Relaxed structures from a DFT study of the reaction Sb (adatom) + Ge (top layer) → Sb (top layer) + Ge (adatom) (an adatom's exchange into the top layer) on clean Si(001)-2×1, with its top layer of Ge

They can include metastable forms and reference structures, such as a clean host or a free molecule. Learned potentials proposed many of the starting structures, and made any amorphous part.

A slab (Ge16H32SbSi96, net moment 1 μB), relaxed in r2SCAN+rVV10 with the first 64 atoms held:
145
Lattice="15.3748 0 0 0 15.3748 0 0 0 25" pbc="T T F"
H 1.922 0.789 6
H 5.766 0.789 6
H 9.609 0.789 6
H 13.453 0.789 6
H 1.922 3.055 6
H 5.766 3.055 6
H 9.609 3.055 6
H 13.453 3.055 6
H 1.922 4.633 6
H 5.766 4.633 6
H 9.609 4.633 6
H 13.453 4.633 6
H 1.922 6.899 6
H 5.766 6.899 6
H 9.609 6.899 6
H 13.453 6.899 6
H 1.922 8.476 6
H 5.766 8.476 6
H 9.609 8.476 6
H 13.453 8.476 6
H 1.922 10.742 6
H 5.766 10.742 6
H 9.609 10.742 6
H 13.453 10.742 6
H 1.922 12.32 6
H 5.766 12.32 6
H 9.609 12.32 6
H 13.453 12.32 6
H 1.922 14.586 6
H 5.766 14.586 6
H 9.609 14.586 6
H 13.453 14.586 6
Si 1.922 1.922 6.968
Si 5.766 1.922 6.968
Si 9.609 1.922 6.968
Si 13.453 1.922 6.968
Si 1.922 5.766 6.968
Si 5.766 5.766 6.968
Si 9.609 5.766 6.968
Si 13.453 5.766 6.968
Si 1.922 9.609 6.968
Si 5.766 9.609 6.968
Si 9.609 9.609 6.968
Si 13.453 9.609 6.968
Si 1.922 13.453 6.968
Si 5.766 13.453 6.968
Si 9.609 13.453 6.968
Si 13.453 13.453 6.968
Si 0 1.922 8.327
Si 3.844 1.922 8.327
Si 7.687 1.922 8.327
Si 11.531 1.922 8.327
Si 0 5.766 8.327
Si 3.844 5.766 8.327
Si 7.687 5.766 8.327
Si 11.531 5.766 8.327
Si 0 9.609 8.327
Si 3.844 9.609 8.327
Si 7.687 9.609 8.327
Si 11.531 9.609 8.327
Si 0 13.453 8.327
Si 3.844 13.453 8.327
Si 7.687 13.453 8.327
Si 11.531 13.453 8.327
Si 3.896 0 9.687
Si 7.674 0 9.684
Si 15.36 0.001 9.683
Si 3.869 3.847 9.694
Si 7.644 3.845 9.692
Si 11.539 3.845 9.691
Si 15.328 3.843 9.682
Si 3.877 7.678 9.666
Si 7.677 7.686 9.677
Si 11.579 7.688 9.689
Si 15.36 7.685 9.678
Si 3.844 11.54 9.669
Si 7.658 11.53 9.686
Si 11.55 11.53 9.688
Si 15.324 11.533 9.682
Si 11.572 15.371 9.694
Si 1.944 0.002 10.962
Si 1.903 3.846 10.964
Si 9.585 3.854 10.991
Si 1.941 7.684 10.959
Si 9.624 7.675 10.977
Si 1.898 11.533 10.963
Si 9.602 11.518 10.994
Si 9.617 15.364 10.984
Si 5.796 0.009 11.123
Si 13.478 0.001 11.12
Si 13.433 3.841 11.113
Si 5.758 3.858 11.14
Si 5.771 7.656 11.072
Si 13.485 7.682 11.113
Si 13.437 11.533 11.121
Si 5.735 11.558 11.073
Si 1.925 1.923 12.299
Si 9.614 1.918 12.314
Si 1.926 5.768 12.303
Si 9.591 5.775 12.336
Si 1.936 9.607 12.291
Si 9.734 9.588 12.317
Si 9.628 13.437 12.328
Si 1.922 13.456 12.3
Si 5.697 9.608 12.381
Si 5.774 1.928 12.527
Si 13.454 1.923 12.514
Si 5.789 5.786 12.546
Si 13.457 5.758 12.506
Si 13.483 9.603 12.5
Si 5.751 13.452 12.512
Si 13.455 13.459 12.517
Si 7.71 9.629 13.555
Si 3.772 1.802 13.793
Si 11.463 1.805 13.802
Si 0.076 2.047 13.79
Si 7.766 2.083 13.814
Si 0.074 5.633 13.792
Si 3.778 5.906 13.792
Si 11.471 5.901 13.785
Si 3.79 9.484 13.775
Si 11.528 9.472 13.81
Si 0.095 9.73 13.779
Si 0.076 13.318 13.793
Si 7.744 13.417 13.808
Si 3.767 13.593 13.794
Si 11.462 13.56 13.795
Si 7.784 5.729 13.857
Ge 2.913 3.856 14.602
Ge 10.599 3.86 14.6
Ge 0.946 7.68 14.6
Ge 2.928 11.532 14.593
Ge 0.934 15.371 14.602
Ge 8.686 0.065 14.651
Ge 8.643 7.73 14.933
Ge 11.036 11.513 14.947
Ge 8.558 11.479 14.985
Ge 3.318 0.01 15.409
Ge 0.53 3.841 15.402
Ge 8.225 3.88 15.415
Ge 3.342 7.701 15.4
Ge 11.125 7.686 15.42
Ge 0.543 11.518 15.4
Ge 11.069 15.372 15.405
Sb 7.11 9.569 16.108

A slab (Ge16H32SbSi96, net moment 1 μB), relaxed in r2SCAN+rVV10 with the first 64 atoms held:
145
Lattice="15.3748 0 0 0 15.3748 0 0 0 25" pbc="T T F"
H 1.922 0.789 6
H 5.766 0.789 6
H 9.609 0.789 6
H 13.453 0.789 6
H 1.922 3.055 6
H 5.766 3.055 6
H 9.609 3.055 6
H 13.453 3.055 6
H 1.922 4.633 6
H 5.766 4.633 6
H 9.609 4.633 6
H 13.453 4.633 6
H 1.922 6.899 6
H 5.766 6.899 6
H 9.609 6.899 6
H 13.453 6.899 6
H 1.922 8.476 6
H 5.766 8.476 6
H 9.609 8.476 6
H 13.453 8.476 6
H 1.922 10.742 6
H 5.766 10.742 6
H 9.609 10.742 6
H 13.453 10.742 6
H 1.922 12.32 6
H 5.766 12.32 6
H 9.609 12.32 6
H 13.453 12.32 6
H 1.922 14.586 6
H 5.766 14.586 6
H 9.609 14.586 6
H 13.453 14.586 6
Si 1.922 1.922 6.968
Si 5.766 1.922 6.968
Si 9.609 1.922 6.968
Si 13.453 1.922 6.968
Si 1.922 5.766 6.968
Si 5.766 5.766 6.968
Si 9.609 5.766 6.968
Si 13.453 5.766 6.968
Si 1.922 9.609 6.968
Si 5.766 9.609 6.968
Si 9.609 9.609 6.968
Si 13.453 9.609 6.968
Si 1.922 13.453 6.968
Si 5.766 13.453 6.968
Si 9.609 13.453 6.968
Si 13.453 13.453 6.968
Si 0 1.922 8.327
Si 3.844 1.922 8.327
Si 7.687 1.922 8.327
Si 11.531 1.922 8.327
Si 0 5.766 8.327
Si 3.844 5.766 8.327
Si 7.687 5.766 8.327
Si 11.531 5.766 8.327
Si 0 9.609 8.327
Si 3.844 9.609 8.327
Si 7.687 9.609 8.327
Si 11.531 9.609 8.327
Si 0 13.453 8.327
Si 3.844 13.453 8.327
Si 7.687 13.453 8.327
Si 11.531 13.453 8.327
Si 3.858 -0.001 9.683
Si 7.647 0.004 9.694
Si 11.544 0 9.684
Si 15.322 0 9.687
Si 0 3.835 9.669
Si 3.894 3.841 9.682
Si 7.668 3.844 9.687
Si 11.562 3.844 9.686
Si 3.858 7.69 9.678
Si 7.639 7.686 9.689
Si 11.542 7.688 9.677
Si 15.341 7.697 9.666
Si 3.89 11.532 9.682
Si 7.68 11.53 9.691
Si 11.574 11.53 9.692
Si 15.35 11.528 9.694
Si 9.601 0.009 10.984
Si 1.946 3.842 10.963
Si 9.618 3.856 10.993
Si 1.903 7.691 10.959
Si 9.594 7.7 10.977
Si 1.941 11.529 10.964
Si 9.634 11.52 10.991
Si 1.899 15.373 10.962
Si 5.741 -0.001 11.119
Si 5.782 3.842 11.12
Si 13.483 3.817 11.073
Si 5.734 7.693 11.113
Si 13.448 7.719 11.073
Si 5.785 11.534 11.113
Si 13.461 11.517 11.14
Si 13.423 15.366 11.123
Si 1.922 1.919 12.299
Si 9.59 1.938 12.327
Si 1.908 5.769 12.291
Si 9.486 5.786 12.317
Si 1.918 9.607 12.302
Si 9.628 9.6 12.337
Si 1.918 13.452 12.299
Si 9.605 13.456 12.314
Si 13.522 5.767 12.381
Si 5.764 1.915 12.516
Si 13.468 1.923 12.513
Si 5.735 5.772 12.5
Si 5.762 9.617 12.506
Si 13.429 9.589 12.546
Si 13.444 13.447 12.528
Si 5.765 13.451 12.514
Si 11.509 5.749 13.556
Si 0.078 1.782 13.794
Si 7.756 1.813 13.794
Si 11.474 1.958 13.808
Si 3.768 2.056 13.793
Si 3.749 5.644 13.779
Si 0.054 5.891 13.775
Si 7.691 5.905 13.809
Si 0.066 9.469 13.791
Si 7.747 9.474 13.785
Si 3.77 9.741 13.791
Si 3.768 13.327 13.79
Si 11.452 13.293 13.814
Si 0.072 13.573 13.794
Si 7.755 13.569 13.802
Si 11.434 9.647 13.857
Ge 2.91 0.003 14.603
Ge 0.916 3.843 14.593
Ge 2.898 7.694 14.6
Ge 0.931 11.519 14.602
Ge 8.619 11.515 14.602
Ge 10.532 15.31 14.651
Ge 8.184 3.862 14.941
Ge 10.575 7.646 14.933
Ge 10.663 3.896 14.985
Ge 8.15 0.002 15.406
Ge 3.301 3.855 15.4
Ge 0.502 7.674 15.4
Ge 8.093 7.689 15.421
Ge 3.313 11.533 15.402
Ge 10.993 11.495 15.416
Ge 0.526 15.365 15.409
Sb 12.109 5.807 16.109

A slab (Ge16H32SbSi96, net moment 1 μB), relaxed in r2SCAN+rVV10 with the first 64 atoms held:
145
Lattice="15.3748 0 0 0 15.3748 0 0 0 25" pbc="T T F"
H 1.922 0.789 6
H 5.766 0.789 6
H 9.609 0.789 6
H 13.453 0.789 6
H 1.922 3.055 6
H 5.766 3.055 6
H 9.609 3.055 6
H 13.453 3.055 6
H 1.922 4.633 6
H 5.766 4.633 6
H 9.609 4.633 6
H 13.453 4.633 6
H 1.922 6.899 6
H 5.766 6.899 6
H 9.609 6.899 6
H 13.453 6.899 6
H 1.922 8.476 6
H 5.766 8.476 6
H 9.609 8.476 6
H 13.453 8.476 6
H 1.922 10.742 6
H 5.766 10.742 6
H 9.609 10.742 6
H 13.453 10.742 6
H 1.922 12.32 6
H 5.766 12.32 6
H 9.609 12.32 6
H 13.453 12.32 6
H 1.922 14.586 6
H 5.766 14.586 6
H 9.609 14.586 6
H 13.453 14.586 6
Si 1.922 1.922 6.968
Si 5.766 1.922 6.968
Si 9.609 1.922 6.968
Si 13.453 1.922 6.968
Si 1.922 5.766 6.968
Si 5.766 5.766 6.968
Si 9.609 5.766 6.968
Si 13.453 5.766 6.968
Si 1.922 9.609 6.968
Si 5.766 9.609 6.968
Si 9.609 9.609 6.968
Si 13.453 9.609 6.968
Si 1.922 13.453 6.968
Si 5.766 13.453 6.968
Si 9.609 13.453 6.968
Si 13.453 13.453 6.968
Si 0 1.922 8.327
Si 3.844 1.922 8.327
Si 7.687 1.922 8.327
Si 11.531 1.922 8.327
Si 0 5.766 8.327
Si 3.844 5.766 8.327
Si 7.687 5.766 8.327
Si 11.531 5.766 8.327
Si 0 9.609 8.327
Si 3.844 9.609 8.327
Si 7.687 9.609 8.327
Si 11.531 9.609 8.327
Si 0 13.453 8.327
Si 3.844 13.453 8.327
Si 7.687 13.453 8.327
Si 11.531 13.453 8.327
Si 3.893 0 9.684
Si 7.674 0 9.685
Si 11.578 0 9.688
Si 15.358 0 9.687
Si 3.859 3.843 9.683
Si 7.636 3.842 9.68
Si 11.548 3.839 9.674
Si 15.328 3.843 9.682
Si 3.899 7.687 9.688
Si 7.674 7.687 9.688
Si 11.567 7.687 9.691
Si 15.36 7.687 9.688
Si 3.859 11.531 9.683
Si 7.635 11.533 9.68
Si 11.548 11.535 9.674
Si 15.328 11.532 9.682
Si 9.593 3.837 10.944
Si 9.593 11.538 10.944
Si 1.943 0 10.964
Si 9.629 0 10.973
Si 1.901 3.844 10.964
Si 1.946 7.688 10.965
Si 9.623 7.687 10.986
Si 1.901 11.531 10.964
Si 5.788 0 11.118
Si 13.472 0 11.125
Si 5.742 3.845 11.119
Si 13.43 3.836 11.109
Si 5.794 7.688 11.131
Si 13.467 7.688 11.119
Si 5.742 11.53 11.119
Si 13.43 11.539 11.109
Si 1.918 1.922 12.3
Si 9.596 1.929 12.299
Si 9.574 5.741 12.289
Si 1.925 5.765 12.302
Si 1.925 9.61 12.302
Si 9.574 9.633 12.29
Si 9.596 13.445 12.299
Si 1.918 13.453 12.299
Si 5.761 1.922 12.512
Si 13.447 1.925 12.52
Si 5.778 5.757 12.525
Si 13.471 5.757 12.504
Si 5.778 9.618 12.525
Si 13.47 9.619 12.504
Si 5.761 13.453 12.513
Si 13.447 13.45 12.521
Si 11.452 5.759 13.746
Si 11.452 9.618 13.746
Si 3.767 1.795 13.791
Si 11.445 1.789 13.793
Si 0.07 2.051 13.794
Si 7.75 2.053 13.798
Si 0.079 5.632 13.797
Si 7.78 5.631 13.794
Si 3.776 5.896 13.794
Si 3.777 9.481 13.793
Si 0.079 9.739 13.796
Si 7.779 9.742 13.794
Si 0.07 13.321 13.794
Si 7.75 13.32 13.798
Si 3.767 13.583 13.791
Si 11.444 13.588 13.793
Ge 0.932 -0.001 14.601
Ge 8.615 -0.001 14.591
Ge 2.91 3.848 14.603
Ge 0.936 7.686 14.606
Ge 2.91 11.53 14.602
Ge 10.521 3.786 14.658
Ge 10.521 11.591 14.658
Ge 8.282 7.686 14.889
Ge 10.818 7.688 14.96
Ge 3.314 0.002 15.404
Ge 10.995 0.001 15.401
Ge 0.527 3.84 15.41
Ge 8.135 3.845 15.434
Ge 3.321 7.689 15.407
Ge 0.527 11.532 15.41
Ge 8.135 11.528 15.434
Sb 9.493 7.686 17.222

A slab (Ge16H32SbSi96, net moment 1 μB), relaxed in r2SCAN+rVV10 with the first 64 atoms held:
145
Lattice="15.3748 0 0 0 15.3748 0 0 0 25" pbc="T T F"
H 1.922 0.789 6
H 5.766 0.789 6
H 9.609 0.789 6
H 13.453 0.789 6
H 1.922 3.055 6
H 5.766 3.055 6
H 9.609 3.055 6
H 13.453 3.055 6
H 1.922 4.633 6
H 5.766 4.633 6
H 9.609 4.633 6
H 13.453 4.633 6
H 1.922 6.899 6
H 5.766 6.899 6
H 9.609 6.899 6
H 13.453 6.899 6
H 1.922 8.476 6
H 5.766 8.476 6
H 9.609 8.476 6
H 13.453 8.476 6
H 1.922 10.742 6
H 5.766 10.742 6
H 9.609 10.742 6
H 13.453 10.742 6
H 1.922 12.32 6
H 5.766 12.32 6
H 9.609 12.32 6
H 13.453 12.32 6
H 1.922 14.586 6
H 5.766 14.586 6
H 9.609 14.586 6
H 13.453 14.586 6
Si 1.922 1.922 6.968
Si 5.766 1.922 6.968
Si 9.609 1.922 6.968
Si 13.453 1.922 6.968
Si 1.922 5.766 6.968
Si 5.766 5.766 6.968
Si 9.609 5.766 6.968
Si 13.453 5.766 6.968
Si 1.922 9.609 6.968
Si 5.766 9.609 6.968
Si 9.609 9.609 6.968
Si 13.453 9.609 6.968
Si 1.922 13.453 6.968
Si 5.766 13.453 6.968
Si 9.609 13.453 6.968
Si 13.453 13.453 6.968
Si 0 1.922 8.327
Si 3.844 1.922 8.327
Si 7.687 1.922 8.327
Si 11.531 1.922 8.327
Si 0 5.766 8.327
Si 3.844 5.766 8.327
Si 7.687 5.766 8.327
Si 11.531 5.766 8.327
Si 0 9.609 8.327
Si 3.844 9.609 8.327
Si 7.687 9.609 8.327
Si 11.531 9.609 8.327
Si 0 13.453 8.327
Si 3.844 13.453 8.327
Si 7.687 13.453 8.327
Si 11.531 13.453 8.327
Si 3.851 0 9.68
Si 7.635 0 9.684
Si 11.548 0 9.692
Si 15.325 0 9.685
Si 3.867 3.839 9.675
Si 7.679 3.841 9.675
Si 11.598 3.847 9.695
Si 15.358 3.847 9.695
Si 3.844 7.688 9.676
Si 7.637 7.687 9.674
Si 11.567 7.687 9.684
Si 15.327 7.687 9.689
Si 3.866 11.536 9.675
Si 7.679 11.534 9.675
Si 11.598 11.527 9.695
Si 15.359 11.527 9.695
Si 9.599 7.687 10.937
Si 1.898 0 10.965
Si 9.582 0 10.97
Si 9.64 3.838 10.96
Si 1.932 3.859 10.987
Si 1.897 7.688 10.973
Si 1.932 11.515 10.987
Si 9.64 11.537 10.96
Si 5.737 0 11.11
Si 13.435 -0.001 11.131
Si 5.777 3.81 11.065
Si 5.737 7.687 11.089
Si 13.44 7.687 11.145
Si 5.777 11.565 11.065
Si 13.484 3.865 11.16
Si 13.483 11.508 11.161
Si 1.92 1.92 12.3
Si 9.614 1.926 12.31
Si 1.941 5.782 12.321
Si 9.625 5.778 12.277
Si 1.941 9.593 12.323
Si 9.624 9.596 12.277
Si 9.614 13.449 12.312
Si 1.92 13.455 12.3
Si 5.703 5.723 12.422
Si 5.702 9.652 12.422
Si 5.749 1.919 12.499
Si 13.475 1.924 12.533
Si 13.475 13.449 12.532
Si 5.749 13.456 12.499
Si 13.489 5.798 12.588
Si 13.487 9.575 12.589
Si 7.696 5.774 13.646
Si 7.695 9.604 13.647
Si 0.095 1.799 13.817
Si 7.74 1.783 13.78
Si 11.468 2.046 13.798
Si 3.769 2.054 13.791
Si 3.778 5.68 13.752
Si 11.428 5.661 13.832
Si 3.778 9.697 13.754
Si 11.426 9.713 13.832
Si 3.768 13.322 13.791
Si 11.469 13.328 13.799
Si 0.095 13.572 13.816
Si 7.739 13.593 13.781
Si 0.144 5.942 13.875
Si 0.142 9.429 13.876
Ge 2.919 0.001 14.604
Ge 10.596 0 14.607
Ge 8.613 3.809 14.615
Ge 0.986 3.854 14.6
Ge 0.985 11.517 14.6
Ge 8.613 11.568 14.616
Ge 10.533 7.686 14.756
Ge 3.568 7.688 15.011
Ge 7.924 7.689 15.043
Ge 8.205 0.001 15.393
Ge 10.994 3.837 15.415
Ge 3.37 3.877 15.364
Ge 3.368 11.5 15.366
Ge 10.994 11.537 15.416
Ge 0.541 15.373 15.423
Ge 0.831 7.684 15.53
Sb 5.715 7.643 16.723

A slab (Ge16H32SbSi96, net moment 1 μB), relaxed in r2SCAN+rVV10 with the first 64 atoms held:
145
Lattice="15.3748 0 0 0 15.3748 0 0 0 25" pbc="T T F"
H 1.922 0.789 6
H 5.766 0.789 6
H 9.609 0.789 6
H 13.453 0.789 6
H 1.922 3.055 6
H 5.766 3.055 6
H 9.609 3.055 6
H 13.453 3.055 6
H 1.922 4.633 6
H 5.766 4.633 6
H 9.609 4.633 6
H 13.453 4.633 6
H 1.922 6.899 6
H 5.766 6.899 6
H 9.609 6.899 6
H 13.453 6.899 6
H 1.922 8.476 6
H 5.766 8.476 6
H 9.609 8.476 6
H 13.453 8.476 6
H 1.922 10.742 6
H 5.766 10.742 6
H 9.609 10.742 6
H 13.453 10.742 6
H 1.922 12.32 6
H 5.766 12.32 6
H 9.609 12.32 6
H 13.453 12.32 6
H 1.922 14.586 6
H 5.766 14.586 6
H 9.609 14.586 6
H 13.453 14.586 6
Si 1.922 1.922 6.968
Si 5.766 1.922 6.968
Si 9.609 1.922 6.968
Si 13.453 1.922 6.968
Si 1.922 5.766 6.968
Si 5.766 5.766 6.968
Si 9.609 5.766 6.968
Si 13.453 5.766 6.968
Si 1.922 9.609 6.968
Si 5.766 9.609 6.968
Si 9.609 9.609 6.968
Si 13.453 9.609 6.968
Si 1.922 13.453 6.968
Si 5.766 13.453 6.968
Si 9.609 13.453 6.968
Si 13.453 13.453 6.968
Si 0 1.922 8.327
Si 3.844 1.922 8.327
Si 7.687 1.922 8.327
Si 11.531 1.922 8.327
Si 0 5.766 8.327
Si 3.844 5.766 8.327
Si 7.687 5.766 8.327
Si 11.531 5.766 8.327
Si 0 9.609 8.327
Si 3.844 9.609 8.327
Si 7.687 9.609 8.327
Si 11.531 9.609 8.327
Si 0 13.453 8.327
Si 3.844 13.453 8.327
Si 7.687 13.453 8.327
Si 11.531 13.453 8.327
Si 3.896 0 9.687
Si 7.673 0 9.69
Si 11.579 0 9.685
Si 15.364 0 9.687
Si 3.872 3.846 9.693
Si 7.632 3.846 9.694
Si 11.535 3.838 9.671
Si 15.344 3.839 9.674
Si 3.894 7.688 9.691
Si 7.658 7.687 9.685
Si 11.57 7.687 9.677
Si 15.361 7.688 9.675
Si 3.869 11.527 9.696
Si 7.631 11.529 9.695
Si 11.533 11.537 9.671
Si 15.345 11.536 9.674
Si 1.948 0 10.971
Si 9.634 0 10.972
Si 1.915 3.846 10.968
Si 9.585 3.842 10.965
Si 1.94 7.688 10.962
Si 9.617 7.686 10.952
Si 1.912 11.523 10.976
Si 9.585 11.53 10.968
Si 5.787 0 11.131
Si 13.475 0.003 11.117
Si 13.432 3.811 11.067
Si 5.782 7.687 11.146
Si 13.469 7.69 11.092
Si 13.431 11.571 11.062
Si 5.747 3.865 11.162
Si 5.745 11.507 11.162
Si 1.919 1.924 12.309
Si 9.604 1.925 12.309
Si 1.897 5.773 12.292
Si 9.57 5.771 12.28
Si 1.883 9.596 12.307
Si 9.571 9.599 12.284
Si 1.918 13.45 12.307
Si 9.602 13.449 12.308
Si 13.476 5.725 12.428
Si 13.471 9.66 12.423
Si 5.762 1.924 12.534
Si 13.448 1.923 12.506
Si 5.76 13.45 12.534
Si 13.447 13.457 12.506
Si 5.79 5.799 12.59
Si 5.785 9.574 12.591
Si 0.058 5.63 13.722
Si 11.488 5.788 13.663
Si 11.488 9.61 13.664
Si 0.039 9.748 13.737
Si 3.762 1.79 13.813
Si 11.46 1.797 13.794
Si 7.761 2.049 13.809
Si 0.061 2.053 13.791
Si 3.724 5.859 13.823
Si 3.719 9.507 13.825
Si 0.061 13.325 13.789
Si 7.76 13.326 13.809
Si 3.76 13.581 13.812
Si 11.459 13.596 13.795
Si 7.832 5.71 13.862
Si 7.829 9.659 13.861
Ge 0.916 0.001 14.603
Ge 8.626 0 14.609
Ge 2.839 3.813 14.621
Ge 10.572 3.822 14.627
Ge 2.836 11.556 14.621
Ge 10.563 11.575 14.622
Ge 0.097 7.686 14.92
Ge 11.162 7.703 15.047
Ge 8.523 7.686 15.107
Ge 2.803 7.68 15.174
Ge 11.012 0.009 15.405
Ge 0.451 3.869 15.386
Ge 8.199 3.85 15.417
Ge 0.449 11.514 15.389
Ge 8.195 11.523 15.414
Ge 3.295 15.373 15.416
Sb 13.367 7.32 16.654

A slab (Ge16H32SbSi96, net moment 1 μB), relaxed in r2SCAN+rVV10 with the first 64 atoms held:
145
Lattice="15.3748 0 0 0 15.3748 0 0 0 25" pbc="T T F"
H 1.922 0.789 6
H 5.766 0.789 6
H 9.609 0.789 6
H 13.453 0.789 6
H 1.922 3.055 6
H 5.766 3.055 6
H 9.609 3.055 6
H 13.453 3.055 6
H 1.922 4.633 6
H 5.766 4.633 6
H 9.609 4.633 6
H 13.453 4.633 6
H 1.922 6.899 6
H 5.766 6.899 6
H 9.609 6.899 6
H 13.453 6.899 6
H 1.922 8.476 6
H 5.766 8.476 6
H 9.609 8.476 6
H 13.453 8.476 6
H 1.922 10.742 6
H 5.766 10.742 6
H 9.609 10.742 6
H 13.453 10.742 6
H 1.922 12.32 6
H 5.766 12.32 6
H 9.609 12.32 6
H 13.453 12.32 6
H 1.922 14.586 6
H 5.766 14.586 6
H 9.609 14.586 6
H 13.453 14.586 6
Si 1.922 1.922 6.968
Si 5.766 1.922 6.968
Si 9.609 1.922 6.968
Si 13.453 1.922 6.968
Si 1.922 5.766 6.968
Si 5.766 5.766 6.968
Si 9.609 5.766 6.968
Si 13.453 5.766 6.968
Si 1.922 9.609 6.968
Si 5.766 9.609 6.968
Si 9.609 9.609 6.968
Si 13.453 9.609 6.968
Si 1.922 13.453 6.968
Si 5.766 13.453 6.968
Si 9.609 13.453 6.968
Si 13.453 13.453 6.968
Si 0 1.922 8.327
Si 3.844 1.922 8.327
Si 7.687 1.922 8.327
Si 11.531 1.922 8.327
Si 0 5.766 8.327
Si 3.844 5.766 8.327
Si 7.687 5.766 8.327
Si 11.531 5.766 8.327
Si 0 9.609 8.327
Si 3.844 9.609 8.327
Si 7.687 9.609 8.327
Si 11.531 9.609 8.327
Si 0 13.453 8.327
Si 3.844 13.453 8.327
Si 7.687 13.453 8.327
Si 11.531 13.453 8.327
Si 3.858 0.001 9.682
Si 11.545 0 9.684
Si 15.322 0 9.687
Si 3.89 3.843 9.682
Si 7.679 3.845 9.692
Si 11.574 3.845 9.692
Si 15.349 3.847 9.694
Si 3.858 7.685 9.678
Si 7.639 7.689 9.689
Si 11.541 7.686 9.677
Si 15.341 7.678 9.667
Si 0 11.54 9.669
Si 3.895 11.533 9.681
Si 7.669 11.531 9.687
Si 11.562 11.53 9.686
Si 7.646 15.371 9.694
Si 1.899 0.002 10.963
Si 1.94 3.846 10.964
Si 9.633 3.856 10.991
Si 1.903 7.683 10.959
Si 9.595 7.675 10.976
Si 1.946 11.533 10.963
Si 9.618 11.518 10.993
Si 9.602 15.366 10.983
Si 5.74 0.001 11.119
Si 13.422 0.009 11.124
Si 5.785 3.841 11.114
Si 13.46 3.858 11.14
Si 5.734 7.681 11.112
Si 13.447 7.657 11.074
Si 5.782 11.533 11.12
Si 13.484 11.559 11.073
Si 1.919 1.923 12.299
Si 9.603 1.919 12.313
Si 1.918 5.768 12.304
Si 9.626 5.776 12.337
Si 1.909 9.606 12.291
Si 9.486 9.588 12.316
Si 9.591 13.438 12.327
Si 1.922 13.455 12.3
Si 13.523 9.609 12.381
Si 5.764 1.923 12.515
Si 13.444 1.928 12.529
Si 5.761 5.758 12.505
Si 13.428 5.787 12.546
Si 5.735 9.602 12.5
Si 5.764 13.46 12.514
Si 13.467 13.452 12.513
Si 11.509 9.632 13.556
Si 0.072 1.802 13.793
Si 7.755 1.805 13.802
Si 3.767 2.05 13.79
Si 11.449 2.083 13.814
Si 3.77 5.634 13.792
Si 0.065 5.905 13.792
Si 7.747 5.902 13.785
Si 0.055 9.483 13.775
Si 7.691 9.467 13.809
Si 3.749 9.732 13.779
Si 3.769 13.32 13.793
Si 11.474 13.419 13.809
Si 0.078 13.592 13.795
Si 7.756 13.565 13.793
Si 11.433 5.729 13.858
Ge 0.932 3.855 14.603
Ge 8.615 3.86 14.603
Ge 2.898 7.682 14.601
Ge 0.917 11.53 14.594
Ge 2.911 15.372 14.602
Ge 10.527 0.066 14.652
Ge 10.574 7.731 14.931
Ge 8.183 11.515 14.934
Ge 10.661 11.481 14.986
Ge 0.528 0.01 15.408
Ge 3.314 3.843 15.403
Ge 10.99 3.88 15.416
Ge 0.502 7.701 15.401
Ge 8.092 7.685 15.424
Ge 3.302 11.52 15.4
Ge 8.146 15.373 15.409
Sb 12.108 9.569 16.109
